Relaxed crystal structures

PbZr15O32 (P1), relaxed in r2SCAN:
{"group": "P1", "cell": {"a": 8.591, "b": 8.598, "c": 9.563, "alpha": 110.91, "beta": 108.05, "gamma": 104.94}, "sites": [["Pb", "1a", 0.1633, 0.9027, 0.032], ["Zr", "1a", 0.8334, 0.0935, 0.9668], ["Zr", "1a", 0.3765, 0.8828, 0.717], ["Zr", "1a", 0.6249, 0.1179, 0.2829], ["Zr", "1a", 0.6644, 0.9075, 0.5323], ["Zr", "1a", 0.334, 0.0918, 0.4688], ["Zr", "1a", 0.8756, 0.8846, 0.2199], ["Zr", "1a", 0.1216, 0.1165, 0.7812], ["Zr", "1a", 0.6668, 0.4099, 0.033], ["Zr", "1a", 0.3367, 0.5871, 0.966], ["Zr", "1a", 0.8725, 0.3794, 0.7138], ["Zr", "1a", 0.1246, 0.6159, 0.2839], ["Zr", "1a", 0.166, 0.4092, 0.5334], ["Zr", "1a", 0.8336, 0.591, 0.4666], ["Zr", "1a", 0.3751, 0.3828, 0.2159], ["Zr", "1a", 0.624, 0.6168, 0.7819], ["O", "1a", 0.6318, 0.3461, 0.236], ["O", "1a", 0.3682, 0.6531, 0.7633], ["O", "1a", 0.6119, 0.6469, 0.0136], ["O", "1a", 0.3913, 0.3551, 0.9862], ["O", "1a", 0.4173, 0.8653, 0.1132], ["O", "1a", 0.5896, 0.1331, 0.8871], ["O", "1a", 0.7573, 0.05, 0.1386], ["O", "1a", 0.2466, 0.9569, 0.8605], ["O", "1a", 0.1328, 0.3445, 0.7349], ["O", "1a", 0.8659, 0.6534, 0.2646], ["O", "1a", 0.11, 0.6459, 0.514], ["O", "1a", 0.8892, 0.3529, 0.485], ["O", "1a", 0.9098, 0.8674, 0.6112], ["O", "1a", 0.0894, 0.1325, 0.3893], ["O", "1a", 0.256, 0.0484, 0.6379], ["O", "1a", 0.7451, 0.9528, 0.3639], ["O", "1a", 0.1299, 0.8449, 0.2402], ["O", "1a", 0.8645, 0.1523, 0.7608], ["O", "1a", 0.1075, 0.1542, 0.0118], ["O", "1a", 0.887, 0.856, 0.9871], ["O", "1a", 0.9106, 0.3696, 0.1121], ["O", "1a", 0.0899, 0.6219, 0.8808], ["O", "1a", 0.2575, 0.5507, 0.1392], ["O", "1a", 0.7441, 0.4514, 0.8614], ["O", "1a", 0.6326, 0.8466, 0.7365], ["O", "1a", 0.3684, 0.1559, 0.2663], ["O", "1a", 0.6084, 0.1459, 0.5124], ["O", "1a", 0.3902, 0.8535, 0.487], ["O", "1a", 0.4113, 0.3683, 0.6123], ["O", "1a", 0.5883, 0.6313, 0.3881], ["O", "1a", 0.7565, 0.5495, 0.6382], ["O", "1a", 0.2437, 0.4506, 0.3622]]}

Zr15GeO32 (P1), relaxed in r2SCAN:
{"group": "P1", "cell": {"a": 8.513, "b": 8.626, "c": 9.489, "alpha": 111.06, "beta": 106.97, "gamma": 105.93}, "sites": [["Ge", "1a", 0.1754, 0.8863, 0.0311], ["Zr", "1a", 0.8422, 0.0971, 0.9687], ["Zr", "1a", 0.3764, 0.8856, 0.7297], ["Zr", "1a", 0.6216, 0.1115, 0.2748], ["Zr", "1a", 0.6605, 0.9006, 0.5243], ["Zr", "1a", 0.3324, 0.0873, 0.4696], ["Zr", "1a", 0.8861, 0.884, 0.2162], ["Zr", "1a", 0.1175, 0.1158, 0.7823], ["Zr", "1a", 0.6686, 0.41, 0.0331], ["Zr", "1a", 0.3391, 0.5897, 0.9702], ["Zr", "1a", 0.8764, 0.3832, 0.7168], ["Zr", "1a", 0.1278, 0.6173, 0.2862], ["Zr", "1a", 0.1653, 0.4081, 0.5328], ["Zr", "1a", 0.8332, 0.5907, 0.4671], ["Zr", "1a", 0.3692, 0.3728, 0.2109], ["Zr", "1a", 0.6239, 0.6143, 0.7773], ["O", "1a", 0.6306, 0.3436, 0.2401], ["O", "1a", 0.3631, 0.6487, 0.7615], ["O", "1a", 0.6195, 0.6549, 0.0101], ["O", "1a", 0.3975, 0.3599, 0.9887], ["O", "1a", 0.4047, 0.8681, 0.0959], ["O", "1a", 0.5882, 0.1285, 0.905], ["O", "1a", 0.7745, 0.0528, 0.1441], ["O", "1a", 0.2193, 0.943, 0.8707], ["O", "1a", 0.1336, 0.3519, 0.7443], ["O", "1a", 0.8646, 0.6529, 0.263], ["O", "1a", 0.1108, 0.6482, 0.5165], ["O", "1a", 0.89, 0.3495, 0.4853], ["O", "1a", 0.9095, 0.8701, 0.6003], ["O", "1a", 0.0887, 0.1256, 0.4078], ["O", "1a", 0.2741, 0.06, 0.657], ["O", "1a", 0.725, 0.9339, 0.3448], ["O", "1a", 0.1403, 0.8438, 0.2416], ["O", "1a", 0.8515, 0.146, 0.7489], ["O", "1a", 0.1078, 0.1907, 0.0086], ["O", "1a", 0.9388, 0.8771, 1.0004], ["O", "1a", 0.912, 0.3754, 0.1052], ["O", "1a", 0.0911, 0.6336, 0.906], ["O", "1a", 0.2832, 0.5723, 0.159], ["O", "1a", 0.7272, 0.436, 0.8486], ["O", "1a", 0.6386, 0.8483, 0.7468], ["O", "1a", 0.3333, 0.1237, 0.2296], ["O", "1a", 0.6017, 0.147, 0.5005], ["O", "1a", 0.3934, 0.8561, 0.4988], ["O", "1a", 0.4141, 0.3716, 0.598], ["O", "1a", 0.5851, 0.6219, 0.4012], ["O", "1a", 0.7763, 0.5612, 0.6513], ["O", "1a", 0.2267, 0.4355, 0.3512]]}

Zr15VO32 (P1), relaxed in r2SCAN:
{"group": "P1", "cell": {"a": 8.516, "b": 8.558, "c": 9.514, "alpha": 111.04, "beta": 107.78, "gamma": 104.99}, "sites": [["V", "1a", 0.1776, 0.9017, 0.0268], ["Zr", "1a", 0.8381, 0.0892, 0.9669], ["Zr", "1a", 0.378, 0.8834, 0.7191], ["Zr", "1a", 0.6232, 0.1155, 0.281], ["Zr", "1a", 0.6658, 0.9071, 0.5292], ["Zr", "1a", 0.3315, 0.0884, 0.4648], ["Zr", "1a", 0.8819, 0.8818, 0.2121], ["Zr", "1a", 0.1222, 0.1197, 0.7858], ["Zr", "1a", 0.6664, 0.408, 0.0335], ["Zr", "1a", 0.3356, 0.5935, 0.9693], ["Zr", "1a", 0.8753, 0.3857, 0.7178], ["Zr", "1a", 0.1241, 0.6177, 0.2829], ["Zr", "1a", 0.1672, 0.4098, 0.5333], ["Zr", "1a", 0.8336, 0.5912, 0.4664], ["Zr", "1a", 0.3723, 0.3756, 0.2138], ["Zr", "1a", 0.6264, 0.6191, 0.7842], ["O", "1a", 0.6311, 0.3443, 0.2365], ["O", "1a", 0.3666, 0.6545, 0.7652], ["O", "1a", 0.6115, 0.6483, 0.0139], ["O", "1a", 0.3904, 0.3531, 0.9855], ["O", "1a", 0.4039, 0.8701, 0.1031], ["O", "1a", 0.5873, 0.1294, 0.8935], ["O", "1a", 0.7605, 0.0483, 0.138], ["O", "1a", 0.2378, 0.9488, 0.8726], ["O", "1a", 0.1319, 0.3542, 0.7425], ["O", "1a", 0.867, 0.6528, 0.2634], ["O", "1a", 0.1115, 0.6489, 0.5163], ["O", "1a", 0.8901, 0.3529, 0.4855], ["O", "1a", 0.9124, 0.8696, 0.6099], ["O", "1a", 0.0877, 0.1303, 0.3957], ["O", "1a", 0.261, 0.0519, 0.6457], ["O", "1a", 0.7347, 0.9424, 0.3527], ["O", "1a", 0.1346, 0.8452, 0.2365], ["O", "1a", 0.8647, 0.1531, 0.7613], ["O", "1a", 0.1111, 0.1529, 0.014], ["O", "1a", 0.9016, 0.8542, 0.9847], ["O", "1a", 0.9118, 0.3681, 0.1103], ["O", "1a", 0.0884, 0.6465, 0.9019], ["O", "1a", 0.2603, 0.5525, 0.1406], ["O", "1a", 0.7398, 0.4466, 0.8595], ["O", "1a", 0.6326, 0.8459, 0.7365], ["O", "1a", 0.356, 0.1395, 0.2514], ["O", "1a", 0.61, 0.1489, 0.5122], ["O", "1a", 0.391, 0.8546, 0.4885], ["O", "1a", 0.4124, 0.3694, 0.6092], ["O", "1a", 0.5873, 0.6287, 0.3897], ["O", "1a", 0.7598, 0.551, 0.6402], ["O", "1a", 0.2406, 0.4475, 0.3599]]}

Zr15TiO32 (P1), relaxed in r2SCAN:
{"group": "P1", "cell": {"a": 8.517, "b": 8.556, "c": 9.524, "alpha": 111.01, "beta": 107.9, "gamma": 104.89}, "sites": [["Ti", "1a", 0.1718, 0.9038, 0.0261], ["Zr", "1a", 0.8376, 0.0903, 0.9673], ["Zr", "1a", 0.3772, 0.8833, 0.7184], ["Zr", "1a", 0.6221, 0.1153, 0.2809], ["Zr", "1a", 0.6662, 0.9079, 0.5304], ["Zr", "1a", 0.3318, 0.0887, 0.4647], ["Zr", "1a", 0.8806, 0.882, 0.2139], ["Zr", "1a", 0.1228, 0.1193, 0.7853], ["Zr", "1a", 0.6661, 0.4084, 0.0333], ["Zr", "1a", 0.3345, 0.5938, 0.9689], ["Zr", "1a", 0.8761, 0.3855, 0.7174], ["Zr", "1a", 0.1241, 0.6178, 0.2831], ["Zr", "1a", 0.1668, 0.4101, 0.5335], ["Zr", "1a", 0.8333, 0.591, 0.4662], ["Zr", "1a", 0.3729, 0.377, 0.2143], ["Zr", "1a", 0.6254, 0.6181, 0.7837], ["O", "1a", 0.631, 0.3443, 0.2359], ["O", "1a", 0.3671, 0.6548, 0.7652], ["O", "1a", 0.6116, 0.6486, 0.014], ["O", "1a", 0.3902, 0.3533, 0.9852], ["O", "1a", 0.403, 0.8693, 0.1078], ["O", "1a", 0.5876, 0.1304, 0.8913], ["O", "1a", 0.7568, 0.0457, 0.1357], ["O", "1a", 0.2375, 0.9459, 0.8687], ["O", "1a", 0.1318, 0.3518, 0.7405], ["O", "1a", 0.8667, 0.6528, 0.2636], ["O", "1a", 0.1111, 0.6484, 0.5157], ["O", "1a", 0.8897, 0.3529, 0.485], ["O", "1a", 0.912, 0.8693, 0.6103], ["O", "1a", 0.0878, 0.1313, 0.3936], ["O", "1a", 0.2595, 0.0511, 0.6436], ["O", "1a", 0.7377, 0.9453, 0.3555], ["O", "1a", 0.1337, 0.8452, 0.2369], ["O", "1a", 0.8657, 0.1538, 0.7625], ["O", "1a", 0.1116, 0.1503, 0.0137], ["O", "1a", 0.9046, 0.8569, 0.9873], ["O", "1a", 0.9114, 0.3676, 0.1118], ["O", "1a", 0.0894, 0.6437, 0.8953], ["O", "1a", 0.2571, 0.5499, 0.1385], ["O", "1a", 0.7433, 0.4497, 0.8616], ["O", "1a", 0.6336, 0.8461, 0.7372], ["O", "1a", 0.3576, 0.1432, 0.2544], ["O", "1a", 0.6099, 0.1484, 0.5125], ["O", "1a", 0.3908, 0.8542, 0.488], ["O", "1a", 0.4124, 0.3693, 0.6109], ["O", "1a", 0.5874, 0.6298, 0.3886], ["O", "1a", 0.7579, 0.5502, 0.639], ["O", "1a", 0.2423, 0.4488, 0.3611]]}

HfZr15O32 (P1), relaxed in r2SCAN:
{"group": "P1", "cell": {"a": 8.558, "b": 8.558, "c": 9.548, "alpha": 110.88, "beta": 108.11, "gamma": 104.78}, "sites": [["Hf", "1a", 0.1667, 0.9094, 0.0341], ["Zr", "1a", 0.8341, 0.0908, 0.9667], ["Zr", "1a", 0.3756, 0.8832, 0.7174], ["Zr", "1a", 0.6239, 0.1168, 0.283], ["Zr", "1a", 0.6661, 0.9093, 0.5332], ["Zr", "1a", 0.3339, 0.0909, 0.4668], ["Zr", "1a", 0.8761, 0.8829, 0.2164], ["Zr", "1a", 0.124, 0.1169, 0.7836], ["Zr", "1a", 0.6662, 0.4091, 0.0332], ["Zr", "1a", 0.3336, 0.5912, 0.9668], ["Zr", "1a", 0.8765, 0.3838, 0.7173], ["Zr", "1a", 0.1242, 0.6172, 0.2831], ["Zr", "1a", 0.1662, 0.4092, 0.5332], ["Zr", "1a", 0.8339, 0.591, 0.4668], ["Zr", "1a", 0.3759, 0.3828, 0.2167], ["Zr", "1a", 0.6242, 0.6172, 0.7833], ["O", "1a", 0.6324, 0.3462, 0.236], ["O", "1a", 0.3675, 0.6538, 0.7642], ["O", "1a", 0.6103, 0.6469, 0.0142], ["O", "1a", 0.3897, 0.3534, 0.9859], ["O", "1a", 0.4099, 0.8682, 0.1119], ["O", "1a", 0.5886, 0.1321, 0.888], ["O", "1a", 0.7554, 0.0483, 0.1372], ["O", "1a", 0.2432, 0.9502, 0.8627], ["O", "1a", 0.1325, 0.3467, 0.7364], ["O", "1a", 0.8681, 0.6542, 0.2641], ["O", "1a", 0.1103, 0.6466, 0.5142], ["O", "1a", 0.8897, 0.3533, 0.4858], ["O", "1a", 0.911, 0.8681, 0.6119], ["O", "1a", 0.0887, 0.1318, 0.3881], ["O", "1a", 0.2557, 0.0491, 0.6381], ["O", "1a", 0.7436, 0.9505, 0.3616], ["O", "1a", 0.1329, 0.8462, 0.2345], ["O", "1a", 0.8678, 0.154, 0.7644], ["O", "1a", 0.1105, 0.1455, 0.0145], ["O", "1a", 0.8913, 0.8535, 0.9857], ["O", "1a", 0.9113, 0.3679, 0.1123], ["O", "1a", 0.0885, 0.6333, 0.8884], ["O", "1a", 0.2555, 0.5486, 0.1375], ["O", "1a", 0.744, 0.4509, 0.8622], ["O", "1a", 0.6324, 0.8462, 0.736], ["O", "1a", 0.3666, 0.1529, 0.2632], ["O", "1a", 0.6102, 0.1467, 0.5141], ["O", "1a", 0.3894, 0.8535, 0.4859], ["O", "1a", 0.4113, 0.368, 0.6121], ["O", "1a", 0.5886, 0.6321, 0.3877], ["O", "1a", 0.7556, 0.5489, 0.6376], ["O", "1a", 0.2441, 0.4509, 0.3621]]}

Zr15SnO32 (P1), relaxed in r2SCAN:
{"group": "P1", "cell": {"a": 8.558, "b": 8.594, "c": 9.532, "alpha": 110.9, "beta": 107.78, "gamma": 105.17}, "sites": [["Sn", "1a", 0.1675, 0.8992, 0.0351], ["Zr", "1a", 0.8364, 0.0937, 0.9669], ["Zr", "1a", 0.3753, 0.8841, 0.7212], ["Zr", "1a", 0.6236, 0.1159, 0.2807], ["Zr", "1a", 0.6635, 0.9065, 0.5307], ["Zr", "1a", 0.334, 0.0914, 0.4691], ["Zr", "1a", 0.8775, 0.8842, 0.2177], ["Zr", "1a", 0.1207, 0.1162, 0.7832], ["Zr", "1a", 0.6674, 0.4097, 0.033], ["Zr", "1a", 0.3361, 0.5881, 0.9661], ["Zr", "1a", 0.8751, 0.3817, 0.7152], ["Zr", "1a", 0.1257, 0.6169, 0.2841], ["Zr", "1a", 0.1662, 0.4093, 0.5332], ["Zr", "1a", 0.8337, 0.5914, 0.4666], ["Zr", "1a", 0.3734, 0.3798, 0.2141], ["Zr", "1a", 0.6253, 0.6175, 0.782], ["O", "1a", 0.6316, 0.3457, 0.237], ["O", "1a", 0.3669, 0.6521, 0.7632], ["O", "1a", 0.6136, 0.6491, 0.0132], ["O", "1a", 0.3923, 0.3554, 0.986], ["O", "1a", 0.412, 0.8665, 0.1084], ["O", "1a", 0.5885, 0.1319, 0.8913], ["O", "1a", 0.7599, 0.0488, 0.1382], ["O", "1a", 0.2372, 0.9499, 0.8637], ["O", "1a", 0.1327, 0.3463, 0.737], ["O", "1a", 0.8679, 0.6546, 0.2642], ["O", "1a", 0.1103, 0.6467, 0.5147], ["O", "1a", 0.8897, 0.352, 0.4847], ["O", "1a", 0.9094, 0.8684, 0.6086], ["O", "1a", 0.0894, 0.1304, 0.3929], ["O", "1a", 0.2596, 0.051, 0.6426], ["O", "1a", 0.7401, 0.9482, 0.3588], ["O", "1a", 0.1339, 0.845, 0.2349], ["O", "1a", 0.8626, 0.1517, 0.7595], ["O", "1a", 0.1088, 0.1585, 0.0128], ["O", "1a", 0.9005, 0.859, 0.9879], ["O", "1a", 0.9113, 0.3704, 0.111], ["O", "1a", 0.0891, 0.6272, 0.8887], ["O", "1a", 0.2618, 0.5538, 0.142], ["O", "1a", 0.7407, 0.4481, 0.8589], ["O", "1a", 0.6334, 0.847, 0.7385], ["O", "1a", 0.3588, 0.1462, 0.2559], ["O", "1a", 0.6072, 0.1465, 0.51], ["O", "1a", 0.3897, 0.8541, 0.4889], ["O", "1a", 0.4128, 0.3695, 0.6094], ["O", "1a", 0.5875, 0.6297, 0.3898], ["O", "1a", 0.7603, 0.5516, 0.6402], ["O", "1a", 0.2404, 0.4478, 0.3598]]}
